Relaxed structures from a DFT study of P substituting for Ni at the Σ5 (210)[001] symmetric tilt grain boundary in fluorite NiSi2

They can include metastable forms and reference structures, such as a clean host or a free molecule. Learned potentials proposed many of the starting structures, and made any amorphous part.

A periodic cell (Ni83PSi168), relaxed in r2SCAN with the first 42 atoms held:
252
Lattice="10.7722 0 0 5.3861 12.0437 0 0 0 25.7388" pbc="T T T"
Si 12.147 4.046 0.102
Si 4.014 4.057 0.12
Ni 2.696 5.966 0.09
Si 9.455 10.068 0.102
Si 12.093 10.079 0.12
Ni 10.775 11.988 0.09
Si 9.263 4.115 0.163
Si 6.57 10.136 0.163
Si 6.797 3.93 0.279
Si 14.876 9.952 0.279
Ni 10.621 0.058 0.409
Ni 7.928 6.08 0.409
Si 1.195 1.73 1.262
Si 4.316 1.717 1.298
Si 9.155 1.817 1.287
Si 12.395 7.739 1.298
Si 6.462 7.84 1.287
Si 9.274 7.751 1.262
Ni 6.696 1.787 1.36
Ni 4.003 7.809 1.36
Ni 10.716 3.628 1.915
Ni 8.023 9.65 1.915
Ni 5.268 3.761 1.99
Ni 13.347 9.783 1.99
Si 3.988 5.501 23.761
Si 6.817 5.533 23.784
Si 9.336 5.643 23.813
Si 12.13 5.596 23.805
Si 12.068 11.523 23.761
Si 9.437 11.618 23.805
Si 14.896 11.555 23.784
Si 6.643 11.665 23.813
Ni 5.478 3.757 24.126
Ni 10.667 3.772 24.136
Ni 7.974 9.794 24.136
Ni 13.557 9.779 24.126
Si 9.615 1.795 24.716
Si 6.922 7.817 24.716
Si 6.573 1.77 24.83
Si 3.88 7.792 24.83
Si 2.765 2.062 25.245
Si 10.844 8.084 25.245
Si 12.131 5.444 2.298
Si 3.977 5.638 2.284
Si 9.438 11.466 2.303
Si 12.054 11.657 2.285
Si 6.712 5.473 2.415
Si 9.362 5.468 2.354
Si 6.668 11.488 2.357
Si 14.795 11.491 2.421
Ni 2.685 1.202 3.008
Ni 10.769 7.227 3.006
Ni 8.141 1.208 3.216
Ni 5.452 7.235 3.216
Si 6.7 2.98 3.593
Si 12.1 3 3.641
Si 9.407 9.023 3.646
Si 14.785 9.009 3.59
Si 3.991 3.02 3.676
Si 9.438 3.01 3.723
Si 6.749 9.034 3.731
Si 12.074 9.048 3.676
Ni 2.642 4.861 4.131
Ni 10.722 10.88 4.138
Ni 8.085 4.831 4.187
Ni 5.397 10.851 4.203
Si 1.368 0.575 4.829
Si 3.997 0.586 4.823
Si 9.44 6.603 4.817
Si 12.083 6.62 4.819
Si 6.71 0.568 4.865
Si 9.443 0.562 4.897
Si 4.016 6.595 4.859
Si 6.753 6.588 4.899
Ni 5.34 2.358 5.465
Ni 10.811 2.367 5.49
Ni 8.123 8.392 5.498
Ni 13.435 8.398 5.459
Si 4.004 4.202 5.965
Si 6.697 4.167 5.962
Si 9.416 4.179 5.994
Si 12.124 4.209 5.975
Si 6.736 10.203 6.016
Si 9.435 10.235 5.992
Si 12.082 10.224 5.977
Si 14.8 10.191 5.993
Ni 10.759 5.976 6.62
Ni 8.077 11.993 6.638
Ni 5.358 5.95 6.661
Ni 13.441 11.967 6.664
Si 1.35 1.728 7.25
Si 9.409 1.717 7.226
Si 6.717 7.743 7.238
Si 4.013 7.764 7.247
Si 12.101 7.786 7.247
Si 4.04 1.743 7.282
Si 6.682 1.716 7.261
Si 9.428 7.763 7.266
Ni 8.028 3.529 7.713
Ni 2.688 3.578 7.748
Ni 5.383 9.568 7.769
Ni 10.764 9.612 7.766
Si 9.351 5.334 8.351
Si 12.094 5.341 8.389
Si 6.728 11.363 8.425
Si 9.395 11.376 8.447
Si 4.039 5.322 8.473
Si 6.695 5.297 8.453
Si 14.779 11.322 8.459
Si 12.134 11.354 8.498
Ni 10.749 1.077 9.016
Ni 8.042 7.105 9.022
Ni 13.438 7.129 9.024
Ni 5.376 1.088 9.087
Si 9.369 2.873 9.491
Si 12.079 2.936 9.5
Si 9.36 8.984 9.537
Si 4.007 2.944 9.628
Si 6.736 2.909 9.636
Si 4.041 8.938 9.639
Si 6.706 8.911 9.572
Si 12.081 9 9.634
Ni 10.645 4.702 10.116
Ni 5.39 4.695 10.264
Ni 13.487 10.717 10.272
Ni 8.041 10.751 10.252
Si 11.922 6.563 10.643
Si 4.027 6.465 10.815
Si 1.209 0.433 10.921
Si 9.488 0.371 10.937
Si 4.069 0.495 10.901
Si 6.78 6.394 10.933
Si 9.291 6.502 10.914
Si 6.694 0.399 10.957
Ni 2.557 2.209 11.221
Ni 10.616 8.306 11.246
Ni 8.159 2.223 11.272
Ni 5.42 8.219 11.318
Si 9.178 4.208 11.825
Si 11.889 3.991 11.86
Si 6.505 10.202 11.864
Si 9.563 10.28 11.977
Si 5.289 3.981 12.403
Si 13.406 9.951 12.37
P 13.15 5.812 12.481
Ni 5.366 0.091 12.986
Si 9.602 1.916 13.026
Si 4.039 1.992 12.974
Si 6.696 1.997 12.98
Si 6.907 7.919 13.046
Si 12.163 7.968 12.957
Si 1.292 2.006 13.137
Si 4.026 8.004 13.127
Si 9.354 8.109 13.165
Ni 8.264 5.93 13.267
Ni 5.547 11.969 13.28
Si 9.733 4.215 14.132
Si 6.904 4.292 14.143
Ni 12.264 4.471 14.114
Si 7.095 10.234 14.146
Si 14.996 10.296 14.145
Ni 9.492 10.249 14.243
Si 11.858 10.345 14.152
Si 3.816 4.38 14.25
Ni 2.77 2.351 14.838
Ni 8.155 2.394 14.782
Ni 10.944 8.271 14.847
Ni 5.57 8.488 14.854
Si 4.109 0.442 15.134
Si 9.494 0.545 15.226
Si 6.732 0.577 15.167
Si 6.83 6.589 15.247
Si 1.373 0.573 15.292
Si 9.474 6.565 15.283
Si 4.08 6.676 15.267
Si 12.205 6.468 15.365
Ni 5.441 4.837 15.923
Ni 13.482 10.832 15.884
Ni 10.752 4.786 16.061
Ni 8.06 10.897 16.096
Si 1.378 3.022 16.512
Si 4.091 3.022 16.547
Si 6.779 3.027 16.522
Si 4.1 9.057 16.539
Si 9.483 9.085 16.453
Si 9.43 3.006 16.595
Si 12.187 9.017 16.573
Si 6.793 9.079 16.649
Ni 5.44 1.186 16.992
Ni 10.765 1.173 17.073
Ni 8.12 7.223 17.072
Ni 13.559 7.219 17.122
Si 4.094 5.425 17.727
Si 6.751 5.456 17.73
Si 12.151 11.453 17.688
Si 14.797 11.455 17.71
Si 9.432 5.446 17.761
Si 12.165 5.451 17.755
Si 6.729 11.479 17.783
Si 9.469 11.493 17.758
Ni 2.73 3.643 18.362
Ni 8.063 3.651 18.373
Ni 5.368 9.677 18.393
Ni 10.805 9.676 18.351
Si 1.356 1.841 18.872
Si 4.081 1.814 18.853
Si 6.728 1.814 18.86
Si 9.423 1.821 18.878
Si 4.061 7.847 18.932
Si 6.744 7.846 18.882
Si 9.452 7.871 18.877
Si 12.155 7.856 18.897
Ni 8.07 0.036 19.502
Ni 2.718 0.073 19.549
Ni 5.404 6.055 19.526
Ni 10.804 6.083 19.532
Si 6.734 4.267 20.142
Si 9.437 4.298 20.125
Si 6.747 10.327 20.136
Si 9.44 10.298 20.143
Si 14.798 10.297 20.144
Si 4.043 4.259 20.169
Si 12.139 4.268 20.154
Si 12.117 10.282 20.166
Ni 5.395 2.425 20.639
Ni 10.762 2.454 20.629
Ni 8.073 8.48 20.633
Ni 13.469 8.461 20.676
Si 6.738 0.644 21.307
Si 1.362 0.704 21.34
Si 9.409 0.667 21.297
Si 4.048 6.67 21.314
Si 6.731 6.689 21.314
Si 9.443 6.722 21.33
Si 4.022 0.686 21.375
Si 12.103 6.705 21.373
Ni 8.089 4.927 21.908
Ni 10.762 10.927 21.948
Ni 5.388 10.956 21.905
Ni 2.687 4.906 21.951
Si 6.754 3.061 22.429
Si 9.405 3.095 22.41
Si 4.065 9.089 22.442
Si 6.71 9.121 22.411
Si 4.051 3.051 22.507
Si 12.088 3.091 22.514
Si 9.396 9.113 22.515
Si 12.124 9.078 22.519
Ni 2.66 1.312 23.138
Ni 8.074 1.269 23.111
Ni 5.382 7.291 23.114
Ni 10.738 7.331 23.133

A periodic cell (Ni83PSi168), relaxed in r2SCAN with the first 42 atoms held:
252
Lattice="10.7722 0 0 5.3861 12.0437 0 0 0 25.7388" pbc="T T T"
Si 12.147 4.046 0.102
Si 4.014 4.057 0.12
Ni 2.696 5.966 0.09
Si 9.455 10.068 0.102
Si 12.093 10.079 0.12
Ni 10.775 11.988 0.09
Si 9.263 4.115 0.163
Si 6.57 10.136 0.163
Si 6.797 3.93 0.279
Si 14.876 9.952 0.279
Ni 10.621 0.058 0.409
Ni 7.928 6.08 0.409
Si 1.195 1.73 1.262
Si 4.316 1.717 1.298
Si 9.155 1.817 1.287
Si 12.395 7.739 1.298
Si 6.462 7.84 1.287
Si 9.274 7.751 1.262
Ni 6.696 1.787 1.36
Ni 4.003 7.809 1.36
Ni 10.716 3.628 1.915
Ni 8.023 9.65 1.915
Ni 5.268 3.761 1.99
Ni 13.347 9.783 1.99
Si 3.988 5.501 23.761
Si 6.817 5.533 23.784
Si 9.336 5.643 23.813
Si 12.13 5.596 23.805
Si 12.068 11.523 23.761
Si 9.437 11.618 23.805
Si 14.896 11.555 23.784
Si 6.643 11.665 23.813
Ni 5.478 3.757 24.126
Ni 10.667 3.772 24.136
Ni 7.974 9.794 24.136
Ni 13.557 9.779 24.126
Si 9.615 1.795 24.716
Si 6.922 7.817 24.716
Si 6.573 1.77 24.83
Si 3.88 7.792 24.83
Si 2.765 2.062 25.245
Si 10.844 8.084 25.245
Si 12.135 5.448 2.303
Si 3.982 5.644 2.287
Si 9.444 11.47 2.307
Si 12.065 11.666 2.29
Si 6.717 5.477 2.422
Si 9.371 5.475 2.358
Si 6.677 11.496 2.357
Si 14.795 11.499 2.422
Ni 2.697 1.214 3.013
Ni 10.778 7.236 3.011
Ni 8.151 1.225 3.223
Ni 5.455 7.246 3.218
Si 6.712 2.999 3.6
Si 12.111 3.017 3.649
Si 9.421 9.039 3.642
Si 14.792 9.023 3.599
Si 4.004 3.037 3.692
Si 9.451 3.024 3.739
Si 6.752 9.049 3.731
Si 12.085 9.059 3.692
Ni 2.652 4.88 4.139
Ni 10.737 10.899 4.146
Ni 8.098 4.849 4.197
Ni 5.403 10.872 4.197
Si 1.378 0.595 4.831
Si 4.019 0.614 4.828
Si 9.457 6.623 4.832
Si 12.1 6.646 4.829
Si 6.728 0.592 4.878
Si 9.462 0.592 4.906
Si 4.027 6.619 4.87
Si 6.767 6.612 4.899
Ni 5.368 2.39 5.493
Ni 10.836 2.392 5.511
Ni 8.137 8.419 5.49
Ni 13.45 8.425 5.492
Si 4.019 4.238 5.978
Si 6.736 4.199 5.992
Si 9.449 4.216 6.007
Si 12.144 4.247 5.993
Si 6.751 10.232 6.008
Si 14.819 10.228 5.997
Si 9.452 10.258 5.997
Si 12.106 10.264 5.992
Ni 10.785 6.015 6.636
Ni 8.092 12.016 6.634
Ni 5.38 5.984 6.666
Ni 13.472 12.016 6.684
Si 6.74 7.788 7.234
Si 1.38 1.749 7.27
Si 4.045 1.762 7.28
Si 6.734 1.775 7.285
Si 9.448 1.756 7.262
Si 4.038 7.798 7.279
Si 9.457 7.816 7.258
Si 12.127 7.819 7.291
Ni 2.703 3.619 7.773
Ni 8.101 3.601 7.761
Ni 5.41 9.609 7.761
Ni 10.778 9.655 7.775
Si 9.422 5.42 8.416
Si 12.104 5.411 8.438
Si 6.761 11.406 8.446
Si 9.414 11.428 8.449
Si 4.081 5.393 8.493
Si 6.754 5.389 8.452
Si 12.157 11.385 8.499
Si 14.819 11.356 8.477
Ni 8.087 7.208 9.018
Ni 5.4 1.139 9.105
Ni 10.79 1.109 9.076
Ni 13.471 7.154 9.081
Si 11.96 3.038 9.452
Si 4.203 3.076 9.506
Si 9.418 2.936 9.552
Si 6.796 2.97 9.636
Si 4.078 8.963 9.642
Si 6.76 9.017 9.562
Si 12.094 9.007 9.639
Si 9.4 9.059 9.572
Ni 10.702 4.797 10.246
Ni 5.486 4.775 10.265
Ni 13.497 10.723 10.264
Ni 8.072 10.892 10.31
Si 6.778 0.405 10.94
Si 9.494 0.368 10.942
Si 4.031 6.468 10.946
Si 6.839 6.452 10.935
Si 9.302 6.54 10.916
Si 12.152 6.589 10.879
Si 4.304 0.385 11.007
Si 1.19 0.532 11.086
P 2.674 2.781 11.123
Ni 8.169 2.248 11.281
Ni 5.49 8.279 11.27
Ni 10.652 8.296 11.263
Si 9.154 4.262 11.868
Si 6.5 10.241 11.868
Si 9.58 10.242 12.008
Si 12.093 4.42 12.057
Si 5.362 3.929 12.356
Si 13.381 9.981 12.373
Si 4.127 1.892 12.87
Si 6.744 1.954 13.018
Si 4.019 8.011 12.977
Si 12.124 8.006 12.996
Si 9.54 1.877 13.059
Si 1.144 2.05 13.099
Ni 13.455 6.129 13.052
Si 6.868 7.938 13.052
Ni 5.51 0.004 13.154
Si 9.371 8.089 13.178
Ni 8.199 5.994 13.346
Ni 5.518 11.897 13.394
Si 3.789 4.293 14.131
Si 9.696 4.19 14.16
Si 6.89 4.267 14.151
Si 7.048 10.18 14.169
Si 11.897 10.257 14.236
Si 14.91 10.266 14.176
Ni 12.192 4.213 14.255
Ni 9.473 10.224 14.26
Ni 2.812 2.202 14.686
Ni 8.144 2.39 14.825
Ni 5.429 8.398 14.812
Ni 10.891 8.257 14.889
Si 4.092 0.359 15.19
Si 6.728 0.559 15.219
Si 12.177 6.391 15.188
Si 4.018 6.573 15.178
Si 6.763 6.553 15.249
Si 1.368 0.521 15.307
Si 9.48 0.525 15.257
Si 9.445 6.539 15.313
Ni 5.372 4.778 15.885
Ni 13.457 10.81 15.932
Ni 10.714 4.777 16.092
Ni 8.017 10.805 16.118
Si 1.385 2.988 16.405
Si 4.052 2.937 16.473
Si 6.733 2.994 16.535
Si 4.049 9.014 16.546
Si 9.443 9.025 16.493
Si 9.416 2.988 16.625
Si 6.711 9.008 16.619
Si 12.151 8.988 16.596
Ni 5.41 1.139 17.03
Ni 13.51 7.157 17.029
Ni 10.772 1.166 17.079
Ni 8.057 7.177 17.076
Si 4.059 5.387 17.697
Si 6.693 5.407 17.703
Si 12.135 5.416 17.744
Si 12.124 11.421 17.722
Si 14.793 11.441 17.725
Si 9.394 5.418 17.772
Si 6.701 11.444 17.79
Si 9.438 11.443 17.764
Ni 2.71 3.596 18.301
Ni 8.022 3.624 18.382
Ni 5.336 9.643 18.39
Ni 10.782 9.639 18.375
Si 1.344 1.817 18.873
Si 4.057 1.788 18.857
Si 6.7 1.787 18.876
Si 9.411 1.808 18.882
Si 4.018 7.8 18.881
Si 6.712 7.821 18.887
Si 9.416 7.836 18.876
Si 12.139 7.804 18.87
Ni 8.063 0.022 19.513
Ni 5.369 6.03 19.509
Ni 10.778 6.058 19.537
Ni 2.699 0.042 19.551
Si 4.019 4.23 20.134
Si 12.126 4.246 20.123
Si 6.708 4.252 20.147
Si 9.411 4.276 20.125
Si 6.724 10.296 20.13
Si 14.783 10.278 20.146
Si 9.424 10.274 20.159
Si 12.104 10.265 20.17
Ni 5.371 2.411 20.647
Ni 10.751 2.443 20.631
Ni 13.455 8.432 20.648
Ni 8.055 8.456 20.636
Si 6.727 0.637 21.312
Si 1.35 0.693 21.338
Si 9.403 0.656 21.302
Si 4.037 6.654 21.309
Si 6.706 6.669 21.301
Si 9.433 6.708 21.335
Si 4.008 0.67 21.372
Si 12.086 6.687 21.368
Ni 2.679 4.89 21.931
Ni 8.075 4.919 21.908
Ni 5.379 10.943 21.905
Ni 10.758 10.919 21.953
Si 6.742 3.052 22.428
Si 9.399 3.092 22.412
Si 6.703 9.112 22.414
Si 14.823 9.073 22.43
Si 4.042 3.046 22.51
Si 12.079 3.082 22.509
Si 9.387 9.102 22.513
Si 12.123 9.067 22.513
Ni 2.654 1.307 23.137
Ni 8.071 1.266 23.111
Ni 5.376 7.286 23.112
Ni 10.735 7.328 23.136

A periodic cell (Ni83PSi168), relaxed in r2SCAN with the first 42 atoms held:
252
Lattice="10.7722 0 0 5.3861 12.0437 0 0 0 25.7388" pbc="T T T"
Si 12.147 4.046 0.102
Si 4.014 4.057 0.12
Ni 2.696 5.966 0.09
Si 9.455 10.068 0.102
Si 12.093 10.079 0.12
Ni 10.775 11.988 0.09
Si 9.263 4.115 0.163
Si 6.57 10.136 0.163
Si 6.797 3.93 0.279
Si 14.876 9.952 0.279
Ni 10.621 0.058 0.409
Ni 7.928 6.08 0.409
Si 1.195 1.73 1.262
Si 4.316 1.717 1.298
Si 9.155 1.817 1.287
Si 12.395 7.739 1.298
Si 6.462 7.84 1.287
Si 9.274 7.751 1.262
Ni 6.696 1.787 1.36
Ni 4.003 7.809 1.36
Ni 10.716 3.628 1.915
Ni 8.023 9.65 1.915
Ni 5.268 3.761 1.99
Ni 13.347 9.783 1.99
Si 3.988 5.501 23.761
Si 6.817 5.533 23.784
Si 9.336 5.643 23.813
Si 12.13 5.596 23.805
Si 12.068 11.523 23.761
Si 9.437 11.618 23.805
Si 14.896 11.555 23.784
Si 6.643 11.665 23.813
Ni 5.478 3.757 24.126
Ni 10.667 3.772 24.136
Ni 7.974 9.794 24.136
Ni 13.557 9.779 24.126
Si 9.615 1.795 24.716
Si 6.922 7.817 24.716
Si 6.573 1.77 24.83
Si 3.88 7.792 24.83
Si 2.765 2.062 25.245
Si 10.844 8.084 25.245
Si 12.128 5.444 2.297
Si 3.982 5.64 2.283
Si 9.44 11.47 2.304
Si 12.063 11.664 2.29
Si 6.718 5.473 2.418
Si 9.378 5.472 2.351
Si 6.675 11.495 2.356
Si 14.797 11.495 2.421
Ni 2.69 1.21 3.02
Ni 10.777 7.233 3.009
Ni 8.154 1.216 3.222
Ni 5.457 7.253 3.19
Si 6.716 2.989 3.589
Si 12.097 3.005 3.648
Si 9.425 9.038 3.641
Si 14.79 9.02 3.594
Si 4.001 3.026 3.683
Si 9.457 3.011 3.735
Si 6.759 9.042 3.73
Si 12.076 9.06 3.685
Ni 2.636 4.862 4.132
Ni 10.731 10.9 4.138
Ni 8.113 4.833 4.187
Ni 5.405 10.862 4.196
Si 1.376 0.583 4.843
Si 4.016 0.605 4.83
Si 3.996 6.627 4.803
Si 6.8 6.624 4.835
Si 9.467 6.606 4.83
Si 12.089 6.629 4.828
Si 6.727 0.575 4.87
Si 9.457 0.572 4.909
Ni 5.375 2.379 5.472
Ni 10.823 2.379 5.518
Ni 8.156 8.409 5.492
Ni 13.432 8.412 5.475
Si 4.022 4.226 5.945
Si 6.736 4.195 5.958
Si 9.436 4.198 6.017
Si 12.142 4.222 6.001
Si 6.756 10.219 6.003
Si 9.465 10.242 5.997
Si 12.083 10.235 5.985
Si 14.815 10.203 5.99
Ni 5.379 6.016 6.51
Ni 10.784 5.992 6.643
Ni 8.101 11.998 6.641
Ni 13.454 11.969 6.673
Si 4.031 7.778 7.239
Si 6.752 7.754 7.209
Si 4.059 1.749 7.264
Si 6.724 1.734 7.255
Si 9.417 1.732 7.255
Si 1.385 1.751 7.269
Si 9.431 7.76 7.279
Si 12.148 7.775 7.298
Ni 5.411 9.58 7.747
Ni 2.735 3.604 7.776
Ni 8.063 3.577 7.785
Ni 10.78 9.6 7.791
Si 4.126 5.372 8.345
Si 6.656 5.353 8.328
Si 9.462 5.341 8.438
Si 12.107 5.357 8.438
Si 6.753 11.368 8.426
Si 9.431 11.388 8.449
Si 14.812 11.33 8.461
Si 12.147 11.357 8.509
Ni 10.78 1.089 9.024
Ni 5.397 1.133 9.089
Ni 8.028 7.054 9.053
Ni 13.528 7.074 9.086
Si 6.75 8.932 9.529
Si 1.335 2.945 9.559
Si 3.963 2.908 9.637
Si 9.46 2.908 9.555
Si 4.093 8.938 9.627
Si 9.388 8.948 9.56
Si 12.143 8.957 9.636
Si 6.837 2.856 9.654
Ni 8.078 10.75 10.244
Ni 10.791 4.718 10.261
Ni 13.516 10.707 10.264
P 5.451 4.542 10.613
Si 6.724 0.386 10.942
Si 1.253 0.452 10.923
Si 4.081 0.488 10.896
Si 9.39 6.483 10.884
Si 12.165 6.516 10.893
Si 9.532 0.338 10.954
Si 3.985 6.445 10.98
Si 6.91 6.373 11.037
Ni 10.691 8.263 11.244
Ni 2.578 2.227 11.285
Ni 8.213 2.2 11.302
Ni 5.5 8.191 11.265
Si 6.543 10.188 11.843
Si 9.229 4.208 11.864
Si 12.287 4.229 11.98
Si 9.577 10.231 11.957
Si 13.383 9.956 12.377
Si 5.32 3.78 12.73
Ni 10.764 12.036 12.936
Si 3.995 1.831 13.036
Si 6.765 1.858 13.023
Ni 13.452 6.074 12.985
Si 4.014 7.99 12.995
Si 12.139 7.97 12.997
Si 9.617 1.856 13.055
Si 6.893 7.933 13.068
Si 1.266 2.064 13.173
Si 9.4 8.086 13.16
Ni 8.232 5.99 13.31
Ni 5.556 11.902 13.283
Si 14.952 10.279 14.142
Si 9.724 4.19 14.156
Ni 12.148 4.22 14.242
Si 6.987 4.281 14.249
Si 7.035 10.194 14.158
Ni 9.467 10.228 14.235
Si 11.851 10.308 14.179
Si 3.687 4.308 14.291
Ni 8.191 2.362 14.819
Ni 5.444 8.398 14.807
Ni 2.771 2.221 14.904
Ni 10.905 8.27 14.879
Si 4.103 0.353 15.175
Si 9.509 0.51 15.247
Si 6.729 0.556 15.206
Si 12.178 6.388 15.19
Si 4.036 6.587 15.209
Si 1.344 0.504 15.314
Si 6.786 6.563 15.267
Si 9.455 6.558 15.319
Ni 5.391 4.8 15.949
Ni 13.466 10.817 15.894
Ni 10.706 4.783 16.111
Ni 8.018 10.802 16.101
Si 1.354 3.004 16.509
Si 6.758 2.988 16.539
Si 4.051 9.022 16.534
Si 9.453 9.031 16.482
Si 4.07 2.969 16.58
Si 9.424 2.982 16.641
Si 6.715 9.01 16.621
Si 12.16 8.999 16.58
Ni 5.431 1.135 17.021
Ni 13.512 7.163 17.035
Ni 10.755 1.147 17.1
Ni 8.068 7.19 17.09
Si 4.059 5.402 17.739
Si 6.71 5.424 17.743
Si 12.142 11.418 17.716
Si 14.777 11.433 17.724
Si 9.393 5.427 17.788
Si 12.135 5.427 17.759
Si 6.709 11.442 17.787
Si 9.439 11.445 17.76
Ni 2.706 3.623 18.373
Ni 8.028 3.624 18.39
Ni 5.332 9.644 18.383
Ni 10.79 9.645 18.368
Si 1.343 1.819 18.886
Si 4.061 1.79 18.867
Si 6.709 1.783 18.883
Si 9.405 1.801 18.898
Si 4.019 7.806 18.889
Si 6.713 7.828 18.894
Si 9.425 7.847 18.881
Si 12.138 7.813 18.87
Ni 8.06 0.014 19.523
Ni 5.373 6.043 19.536
Ni 10.78 6.067 19.549
Ni 2.703 0.044 19.551
Si 9.418 4.278 20.132
Si 6.723 10.3 20.128
Si 14.786 10.276 20.148
Si 4.024 4.244 20.174
Si 6.709 4.255 20.152
Si 12.12 4.258 20.159
Si 9.431 10.28 20.156
Si 12.102 10.263 20.174
Ni 10.749 2.441 20.64
Ni 8.058 8.466 20.636
Ni 5.375 2.41 20.651
Ni 13.454 8.433 20.652
Si 6.728 0.635 21.317
Si 1.353 0.692 21.341
Si 9.402 0.652 21.307
Si 4.034 6.659 21.322
Si 6.713 6.678 21.313
Si 9.43 6.715 21.34
Si 4.009 0.668 21.377
Si 12.088 6.691 21.376
Ni 8.077 4.92 21.909
Ni 5.382 10.941 21.906
Ni 2.677 4.897 21.956
Ni 10.757 10.919 21.955
Si 6.745 3.053 22.432
Si 9.398 3.092 22.417
Si 6.705 9.114 22.416
Si 14.824 9.074 22.433
Si 4.043 3.046 22.515
Si 12.08 3.082 22.516
Si 9.387 9.105 22.515
Si 12.121 9.069 22.516
Ni 2.655 1.308 23.139
Ni 8.07 1.265 23.114
Ni 5.377 7.288 23.116
Ni 10.734 7.329 23.137
